Relaxed surfaces of MgSnZnO4 (P4122)

Miller indices refer to the conventional cell with roughly a = 6.1 Å, c = 8.6 Å. A slab's termination, or an adsorbate's site, needn't be the most stable one. Unless it was free, the lattice is the bulk crystal's, which may come from another functional.

A (001) slab (16 Mg, 64 O, 16 Sn and 16 Zn atoms), relaxed in r2SCAN:
112
Lattice="8.6241 0 0 0 8.6241 0 0 0 31.5639" pbc="T T F"
Zn 6.411 0.099 7.936
O 3.146 0.871 8.106
O 7.707 1.276 8.102
O 7.353 5.296 8.127
O 5.497 3.241 8.16
O 1.064 7.672 8.186
Mg 1.125 1.053 8.282
O 0.871 3.099 8.341
Mg 5.328 5.254 8.295
O 3.379 5.601 8.297
O 5.253 7.425 8.297
Sn 7.475 3.33 8.351
Sn 3.036 7.521 8.355
Zn 4.237 2.131 9.177
Zn 8.586 6.409 9.178
Mg 3.297 5.301 10.339
O 5.505 0.929 10.432
O 1.046 1.147 10.353
O 7.653 3.125 10.39
Sn 1.171 3.183 10.359
O 3.193 3.267 10.432
O 5.343 5.43 10.366
O 3.356 7.471 10.4
O 7.46 7.617 10.399
Mg 7.675 1.03 10.481
O 1.157 5.284 10.455
Sn 5.436 7.431 10.466
Zn 2.153 0.016 11.511
Zn 6.476 4.305 11.511
O 7.488 1.027 12.502
Sn 5.463 1.154 12.539
Mg 3.315 3.314 12.532
O 1.176 3.359 12.45
O 3.176 5.346 12.46
Sn 1.154 5.465 12.529
O 5.49 7.666 12.507
O 3.365 1.171 12.633
O 5.346 3.167 12.635
O 7.666 5.49 12.63
O 1.027 7.488 12.632
Mg 7.628 7.62 12.558
Zn 0.022 2.175 13.624
Zn 4.299 6.453 13.639
O 5.278 1.164 14.621
O 3.28 3.176 14.628
O 0.965 5.474 14.613
O 7.595 7.485 14.64
Sn 3.174 1.155 14.709
Mg 5.316 3.308 14.709
Sn 7.484 5.464 14.706
Mg 1.006 7.623 14.706
O 1.15 1.039 14.776
O 7.47 3.355 14.781
O 5.459 5.344 14.78
O 3.153 7.667 14.784
Zn 6.466 0 15.785
Zn 2.154 4.312 15.779
O 3.158 0.957 16.783
O 5.462 3.273 16.788
O 7.465 5.269 16.78
O 1.147 7.592 16.784
Mg 1.004 1.004 16.855
O 7.592 1.136 16.936
O 0.966 3.148 16.943
Sn 7.486 3.157 16.855
Mg 5.318 5.313 16.858
O 3.283 5.451 16.924
Sn 3.172 7.472 16.857
O 5.277 7.462 16.951
Zn 4.334 2.137 17.94
Zn 8.611 6.484 17.925
O 1.034 1.145 18.929
O 7.677 3.141 18.931
O 5.339 5.449 18.932
O 3.354 7.446 18.934
Mg 7.627 0.998 19.032
Sn 1.151 3.158 19.025
Mg 3.316 5.317 19.006
Sn 5.466 7.471 19.034
O 5.488 0.953 19.114
O 3.175 3.285 19.062
O 1.178 5.27 19.057
O 7.488 7.59 19.104
Zn 2.163 0.007 20.053
Zn 6.465 4.296 20.053
O 7.505 1.045 21.132
Mg 3.363 3.282 21.083
O 1.193 3.383 21.132
Sn 1.124 5.505 21.098
O 5.469 7.652 21.109
Sn 5.483 1.129 21.205
O 3.341 1.187 21.174
O 5.358 3.165 21.211
O 3.148 5.319 21.165
O 7.668 5.465 21.164
O 1.031 7.506 21.198
Mg 7.609 7.635 21.225
Zn 8.549 2.181 22.387
Zn 4.274 6.527 22.386
Sn 3.163 0.982 23.213
O 5.183 1.213 23.223
Sn 7.348 5.415 23.209
Mg 5.437 3.259 23.282
O 0.941 5.511 23.267
O 7.691 7.335 23.267
Mg 1.016 7.682 23.269
O 1.185 1.071 23.404
O 5.376 5.264 23.378
O 3.041 7.64 23.437
O 3.395 3.036 23.462
O 7.458 3.441 23.457
Zn 2.099 4.213 23.628

A (001) slab (16 Mg, 64 O, 16 Sn and 16 Zn atoms), relaxed in r2SCAN with the first 56 atoms held:
112
Lattice="8.6241 0 0 0 8.6241 0 0 0 30.5672" pbc="T T F"
O 1.036 1.139 11.477
O 7.665 3.149 11.471
O 5.348 5.451 11.477
O 3.353 7.461 11.471
O 5.476 0.959 11.633
Mg 7.624 1.001 11.552
Sn 1.15 3.162 11.552
O 3.173 3.276 11.627
O 1.163 5.271 11.633
Mg 3.312 5.313 11.552
Sn 5.462 7.474 11.552
O 7.485 7.588 11.627
Zn 2.159 0 12.63
Zn 6.471 4.312 12.63
O 7.485 1.036 13.632
O 1.163 3.353 13.626
O 3.173 5.348 13.632
O 5.476 7.665 13.626
Sn 5.462 1.15 13.707
Mg 3.312 3.312 13.707
Sn 1.15 5.462 13.707
Mg 7.624 7.624 13.707
O 3.353 1.163 13.788
O 5.348 3.173 13.783
O 7.665 5.476 13.788
O 1.036 7.485 13.783
Zn 0 2.159 14.785
Zn 4.312 6.471 14.785
O 5.271 1.163 15.782
O 3.276 3.173 15.788
O 0.959 5.476 15.782
O 7.588 7.485 15.788
O 1.139 1.036 15.938
Sn 3.162 1.15 15.863
Mg 5.313 3.312 15.863
O 7.461 3.353 15.944
O 5.451 5.348 15.938
Sn 7.474 5.462 15.863
Mg 1.001 7.624 15.863
O 3.149 7.665 15.944
Zn 6.465 0 16.941
Zn 2.153 4.312 16.941
O 3.149 0.959 17.937
O 5.451 3.276 17.943
O 7.461 5.271 17.937
O 1.139 7.588 17.943
Mg 1.001 1.001 18.018
Sn 7.474 3.162 18.018
Mg 5.313 5.313 18.018
Sn 3.162 7.474 18.018
O 7.588 1.139 18.094
O 0.959 3.149 18.099
O 3.276 5.451 18.094
O 5.271 7.461 18.099
Zn 4.312 2.153 19.096
Zn 0 6.465 19.096
O 5.243 1.245 7.164
O 3.316 3.189 7.202
O 0.931 5.557 7.164
O 7.628 7.502 7.202
O 1.29 0.94 7.305
Mg 5.318 3.267 7.289
O 7.388 3.466 7.328
O 5.602 5.252 7.305
Mg 1.005 7.579 7.289
O 3.076 7.778 7.328
Sn 3.266 1.212 7.374
Sn 7.578 5.524 7.374
Zn 6.428 0.055 8.182
Zn 2.116 4.368 8.182
Mg 1.007 1.005 9.378
O 3.158 0.968 9.416
O 7.584 1.136 9.443
Sn 7.486 3.161 9.378
O 5.457 3.28 9.371
Mg 5.319 5.318 9.378
O 7.47 5.281 9.416
O 3.272 5.448 9.443
Sn 3.173 7.473 9.379
O 1.145 7.592 9.371
O 0.963 3.151 9.472
O 5.275 7.463 9.471
Zn 4.324 2.164 10.49
Zn 0.012 6.476 10.49
Mg 7.597 0.978 20.126
O 7.671 3.125 20.11
O 5.324 5.453 20.139
O 3.365 7.432 20.092
Sn 5.473 7.475 20.131
O 5.489 0.961 20.195
O 1.015 1.164 20.178
Sn 1.143 3.227 20.206
O 3.168 3.299 20.2
Mg 3.276 5.315 20.189
O 7.486 7.582 20.214
O 1.14 5.313 20.474
Zn 2.352 8.618 21.237
Zn 6.589 4.238 21.283
Sn 5.37 1.178 22.24
Mg 3.319 3.188 22.233
Mg 7.579 7.485 22.237
O 5.427 7.729 22.216
O 7.375 0.903 22.325
O 1.259 3.097 22.291
O 3.384 1.182 22.439
O 5.323 3.152 22.389
O 3.314 5.241 22.362
O 0.96 7.861 22.45
Zn 0.614 1.306 22.56
O 7.008 5.606 22.602
Sn 1.242 5.612 22.686
Zn 5.097 5.791 22.699

A (110) slab (12 Mg, 48 O, 12 Sn and 12 Zn atoms), relaxed in r2SCAN:
84
Lattice="8.622 0 0 0 8.6241 0 0 0 27.2562" pbc="T T F"
Zn 0.958 6.671 7.956
O 0.186 1.153 8.121
O 6.418 7.414 8.13
O 2.341 7.776 8.08
O 2.034 3.217 8.169
Mg 8.62 3.182 8.218
Mg 6.378 5.374 8.237
O 4.364 5.564 8.154
O 6.65 3.415 8.289
O 8.494 5.297 8.266
O 4.155 0.919 8.356
Sn 2.152 1.255 8.421
Sn 4.453 7.533 8.402
Zn 7.526 0.062 9.167
Zn 3.258 4.337 9.195
Sn 6.428 3.142 10.229
O 0.131 7.434 10.32
O 2.231 1.019 10.418
O 6.388 1.125 10.411
O 8.543 3.335 10.357
O 6.532 5.285 10.363
Sn 8.581 5.396 10.397
O 4.208 7.592 10.403
Mg 4.31 1.016 10.482
O 4.364 3.161 10.484
O 2.051 5.484 10.492
Mg 2.192 7.636 10.57
Zn 1.068 2.165 11.518
Zn 5.388 6.469 11.508
O 6.381 3.147 12.388
Mg 8.614 7.63 12.45
Mg 6.48 1.018 12.451
O 4.39 1.152 12.517
O 0.08 5.483 12.468
O 8.551 1.022 12.627
Sn 4.319 3.179 12.599
O 2.24 3.358 12.645
O 4.223 5.28 12.64
Sn 2.16 5.453 12.632
O 2.06 7.479 12.552
O 6.558 7.601 12.601
Zn 3.216 0.039 13.642
Zn 7.527 4.273 13.614
O 6.551 0.954 14.611
O 4.24 3.29 14.629
Sn 6.471 7.483 14.624
O 8.534 7.657 14.616
Sn 0.008 1.133 14.657
O 0.079 3.16 14.739
O 2.247 5.335 14.655
O 6.371 5.457 14.704
Mg 2.169 3.294 14.805
Mg 4.303 5.307 14.806
O 4.391 7.453 14.788
O 2.07 1.165 14.868
Zn 5.379 2.147 15.738
Zn 1.077 6.468 15.748
Mg 6.503 5.3 16.686
O 0.053 1.151 16.772
O 2.077 3.187 16.845
Mg -0.001 3.296 16.775
O 6.542 3.293 16.838
O 6.362 7.452 16.764
O 4.232 0.977 16.899
O 8.519 5.344 16.854
O 4.442 5.502 16.937
Sn 4.27 7.54 16.859
O 2.221 7.652 16.893
Sn 2.117 1.17 17.028
Zn 3.215 4.25 18.089
Zn 7.569 8.599 18.061
Sn 6.463 3.057 18.835
O 8.466 3.393 18.9
Sn 0.142 5.403 18.854
O 2.339 0.897 18.967
Mg 4.309 1.13 19.038
Mg 2.067 7.562 19.019
O 4.183 7.639 18.99
O 6.345 1.095 19.088
O 4.497 3.159 19.135
O 2.107 5.522 19.126
O 0.053 7.372 19.102
O 6.652 5.16 19.177
Zn 5.268 6.266 19.3

A (103) slab (16 Mg, 64 O, 16 Sn and 16 Zn atoms), relaxed in r2SCAN with the first 44 atoms held:
112
Lattice="6.0982 0 0 0 20.2244 0 0 0 24.7294" pbc="T T F"
Mg 0 16.185 10.437
Sn 3.049 16.178 10.44
Sn 1.423 0.918 10.483
Mg 0 5.874 10.53
Sn 3.049 5.881 10.527
Mg 4.683 11.03 10.483
Zn 4.571 2.754 10.809
Zn 1.527 12.87 10.807
O 1.538 4.628 11.034
O 4.55 14.803 10.998
O 1.548 14.872 11.145
O 4.56 4.692 11.17
O 3.194 9.664 11.217
O 6.026 9.671 11.207
O 0.073 19.807 11.196
O 2.905 19.819 11.196
Sn 4.676 8.272 11.783
Mg 1.415 18.384 11.783
O 3.194 6.879 12.35
O 1.548 1.671 12.421
O 6.026 6.872 12.359
O 4.56 11.851 12.396
O 2.905 16.949 12.37
O 0.073 16.961 12.371
O 1.538 11.915 12.532
O 4.55 1.74 12.568
Zn 1.527 3.673 12.759
Zn 4.571 13.789 12.757
Mg 0 10.669 13.036
Sn 3.049 10.662 13.04
Mg 0 0.358 13.13
Sn 3.049 0.365 13.127
Mg 4.683 5.514 13.083
Sn 1.423 15.626 13.083
Zn 1.527 7.354 13.407
Zn 4.571 17.462 13.409
O 4.55 9.287 13.598
O 1.538 19.336 13.634
O 1.548 9.356 13.745
O 3.194 4.148 13.816
O 6.026 4.155 13.807
O 0.073 14.291 13.795
O 2.905 14.303 13.796
O 4.56 19.4 13.77
O 6.037 7.607 7.047
O 0.14 17.636 7.015
O 4.587 2.592 7.199
O 1.543 12.621 7.24
O 1.566 2.498 7.376
O 4.538 12.64 7.445
Sn 1.315 6.476 7.837
Sn 3.113 1.413 7.907
Mg 6.059 1.402 7.874
Zn 4.566 4.309 7.889
Mg 0.054 11.452 7.948
Zn 1.568 14.393 7.91
Mg 4.914 16.642 7.879
Sn 2.986 11.443 7.987
O 4.536 0.101 8.344
Zn 1.08 18.446 8.314
Zn 4.99 8.374 8.394
O 1.546 10.135 8.421
O 2.907 5.178 8.502
O 4.569 10.2 8.489
O 3.237 15.216 8.528
O 1.525 0.089 8.56
O 0.088 5.056 8.58
O 6.042 15.132 8.592
Mg 1.431 3.611 9.132
Sn 4.665 13.765 9.175
O 1.552 7.208 9.748
O 4.554 17.369 9.729
O 0.066 2.257 9.776
O 2.912 2.258 9.798
O 3.187 12.394 9.804
O 6.03 12.384 9.781
O 4.572 7.251 9.947
O 1.532 17.416 9.942
Zn 4.549 19.369 10.093
Zn 1.552 9.236 10.176
Sn 4.63 2.808 14.421
Mg 1.46 12.904 14.441
O 5.974 1.332 14.991
O 3.175 1.37 14.954
O 0.137 11.401 15.007
O 2.896 11.453 14.96
O 1.515 16.417 15.042
O 1.548 6.43 15.132
O 4.604 6.359 15.055
O 4.565 16.43 15.14
Zn 1.436 18.421 15.43
Zn 4.593 8.26 15.548
Zn 1.494 2.17 15.602
Mg 0.077 5.085 15.582
Sn 1.473 10.022 15.679
Zn 4.593 12.123 15.655
Mg 6.039 15.003 15.654
Mg 4.61 20.213 15.673
Sn 3.084 5.143 15.865
Sn 3.005 15.045 15.896
O 4.624 3.832 16.15
O 1.463 13.89 16.195
O 1.535 3.888 16.253
O 4.565 13.858 16.267
O 3.066 19.074 16.325
O 2.972 8.976 16.424
O 0.182 8.743 16.471
O 5.873 18.815 16.486
Sn 4.322 17.647 16.757
Mg 1.725 7.506 16.865
O 2.843 6.129 17.571
O 3.356 16.192 17.576

A (211) slab (16 Mg, 64 O, 16 Sn and 16 Zn atoms), relaxed in r2SCAN with the first 42 atoms held:
112
Lattice="10.5606 0 0 -3.5179 11.6764 0 0 0 24.5405" pbc="T T F"
O 0.935 10.607 10.407
O 2.72 4.829 10.454
Zn 1.758 1.327 10.645
Zn 0.002 7.166 10.639
Mg 5.279 0.739 10.873
Sn -0.822 3.787 10.923
Mg 2.704 9.63 10.92
Sn 4.341 3.645 11.01
Mg -2.703 9.478 11.014
Sn 3.52 6.688 11.054
Zn 8.801 0.269 11.293
Zn 7.039 6.101 11.291
O 6.107 2.635 11.459
O 4.332 8.483 11.538
O 5.131 5.5 11.634
O 3.418 11.405 11.636
O 0.8 2.753 11.726
O 0.019 5.479 11.659
O -0.933 8.577 11.65
O -1.776 11.284 11.723
Sn 0.001 10.297 12.18
Mg 1.76 4.569 12.36
O 4.452 0.4 12.828
O 3.5 3.531 12.852
O 8.95 3.499 12.86
O 2.709 6.304 12.872
O 7.144 9.309 12.92
O 1.778 9.442 12.851
O 7.974 6.361 13.007
O 9.759 0.584 13.055
Zn 7.041 2.92 13.239
Zn 5.279 8.758 13.245
Mg -0.817 5.385 13.52
Mg -1.76 8.17 13.474
Sn 2.7 11.217 13.524
Mg 4.337 5.232 13.614
Sn -2.698 11.076 13.61
Sn -0.001 2.442 13.654
Zn 3.518 1.856 13.891
Zn 1.762 7.7 13.893
O 0.81 4.237 14.138
O -0.932 10.066 14.059
Mg 2.034 1.452 7.422
O 3.555 0.409 7.644
O 1.991 6.186 7.604
O 0.998 9.093 7.571
O 8.952 0.287 7.75
O 2.774 3.13 7.707
O 7.217 6.152 7.75
O 8.093 3.245 7.906
O 6.392 9.03 7.869
Mg 8.838 5.055 8.343
Sn 2.369 7.949 8.335
Mg 4.347 2.073 8.379
Mg 9.611 2.104 8.406
Zn 5.523 5.71 8.436
Zn 3.705 11.411 8.375
Sn 7.954 7.86 8.511
Sn 6.922 10.866 8.499
Zn 1.838 4.545 8.565
Zn 0.113 10.441 8.566
O 0.762 1.01 8.793
O -0.963 6.85 8.933
O 6.116 1.172 9.027
O -0.062 3.916 9.013
O 3.513 9.611 8.987
O -1.883 9.816 8.968
O 5.283 3.873 9.11
O 4.282 7.013 9.12
Sn 7.067 2.904 9.558
Mg 5.253 8.742 9.701
O 3.624 1.874 10.326
O 8.816 1.991 10.32
O 7.969 4.655 10.296
O 1.885 7.751 10.334
O 6.997 7.782 10.299
O 6.194 10.514 10.327
O 1.611 1.245 14.235
O 7.07 1.225 14.248
O 6.113 4.343 14.216
O -0.08 7.175 14.215
O 5.268 7.049 14.261
O 4.34 10.178 14.288
Sn 7.076 6.053 14.81
Mg 8.78 0.313 15.01
O 9.753 2.035 15.502
O 8.84 5.23 15.485
O 8.009 7.798 15.458
O 1.861 10.881 15.479
O 7.016 10.974 15.498
O 3.596 5.057 15.637
O 4.485 2.12 15.66
O 2.74 8.019 15.693
Zn -0.082 10.302 15.908
Zn 1.647 4.499 15.951
Mg 6.306 1.207 16.126
Mg 5.411 3.934 16.067
Sn 4.366 6.858 16.098
Zn 6.857 9.166 16.106
Mg 0.862 1.042 16.203
Zn 8.561 3.422 16.201
Sn -0.552 7.001 16.174
Sn 3.525 9.835 16.159
O 6.016 5.835 16.589
O 4.188 11.573 16.728
O 2.526 0.084 16.845
O 6.899 2.917 16.798
O 5.095 8.658 16.807
O 1.708 2.755 16.87
O 0.698 5.77 16.986
O -0.269 8.749 16.955
Sn 3.37 1.802 17.331

A (001) slab (16 Mg, 64 O, 16 Sn and 16 Zn atoms), relaxed in r2SCAN:
112
Lattice="6.0982 0 0 0 12.1964 0 0 0 31.7259" pbc="T T F"
O 4.563 9.403 7.142
O 4.593 12.102 7.207
Mg 0 10.758 7.283
Sn 3.088 10.762 7.327
O 1.568 12.021 7.33
O 1.564 9.344 7.367
Zn 4.573 8.125 8.52
Zn 4.586 1.187 8.553
O 0.058 4.564 9.305
O 2.825 4.558 9.262
Mg 1.443 0.009 9.355
Mg 1.426 6.024 9.425
O 0.093 7.6 9.427
Sn 1.441 9.153 9.371
O 2.946 10.643 9.42
O 0.069 10.66 9.407
O 0.133 1.595 9.455
O 2.902 1.59 9.486
Sn 1.442 3.158 9.492
O 2.911 7.609 9.455
Zn 4.489 4.572 10.338
Zn 4.584 10.664 10.547
O 1.54 0.086 11.478
O 1.537 2.902 11.529
O 1.525 6.154 11.485
Mg 6.093 7.483 11.542
O 1.547 8.967 11.457
O 4.574 0.104 11.626
Mg 0.012 1.432 11.573
Sn 3.043 1.431 11.582
O 4.538 2.906 11.632
O 4.547 6.143 11.606
Sn 3.041 7.492 11.555
O 4.555 8.964 11.628
Zn 1.528 10.653 12.595
Zn 1.523 4.579 12.667
O 3.196 1.543 13.647
O 6.025 1.539 13.645
O 3.192 7.631 13.628
O 6.025 7.616 13.63
Sn 4.673 3.052 13.707
Mg 4.677 6.084 13.703
Sn 4.679 9.129 13.703
Mg 4.692 12.194 13.71
O 3.19 4.547 13.805
O 6.022 4.559 13.802
O 3.199 10.637 13.767
O 6.028 10.645 13.761
Zn 1.525 1.525 14.795
Zn 1.525 7.612 14.789
O 4.549 3.186 15.789
O 4.56 6.017 15.795
O 4.551 9.286 15.772
Sn 3.046 10.765 15.845
O 4.562 12.111 15.78
Sn 3.052 4.667 15.881
Mg 6.094 4.674 15.875
O 1.536 6.013 15.946
O 1.549 9.284 15.937
Mg 0.004 10.772 15.851
O 1.538 12.115 15.931
O 1.547 3.188 15.954
Zn 4.574 1.514 16.937
Zn 4.573 7.623 16.931
O 2.908 10.645 17.92
O 0.077 10.657 17.924
Sn 1.42 3.031 18.023
O 0.071 4.547 17.965
O 2.899 4.539 17.959
Mg 1.406 6.096 18.016
Sn 1.425 9.15 18.019
Mg 1.421 12.182 18.023
O 0.073 1.518 18.096
O 2.906 1.533 18.098
O 0.074 7.638 18.081
O 2.902 7.641 18.079
Zn 4.57 4.555 19.131
Zn 4.575 10.677 19.059
O 1.552 0.045 20.12
O 1.543 2.865 20.098
O 1.525 6.202 20.1
Sn 3.056 7.529 20.144
O 1.56 9.005 20.094
O 4.573 0.056 20.241
Mg 0.005 1.385 20.184
Sn 3.057 1.394 20.171
O 4.558 6.184 20.248
Mg 6.086 7.53 20.153
O 4.561 9.001 20.197
O 4.551 2.869 20.269
Zn 1.514 4.566 21.179
Zn 1.609 10.67 21.388
O 3.197 7.688 22.24
Sn 4.657 9.256 22.234
O 3.187 1.511 22.27
O 6.005 1.502 22.299
O 3.152 4.544 22.306
O 6.029 4.561 22.319
O 5.965 7.693 22.271
Mg 4.672 12.122 22.301
Sn 4.657 3.055 22.355
Mg 4.655 6.107 22.371
O 6.04 10.662 22.421
O 3.273 10.656 22.464
Zn 1.525 2.027 23.206
Zn 1.512 7.285 23.173
O 4.534 3.246 24.359
Mg 0 4.66 24.443
Sn 3.01 4.664 24.399
O 4.53 5.923 24.396
O 1.505 6.004 24.519
O 1.535 3.305 24.584
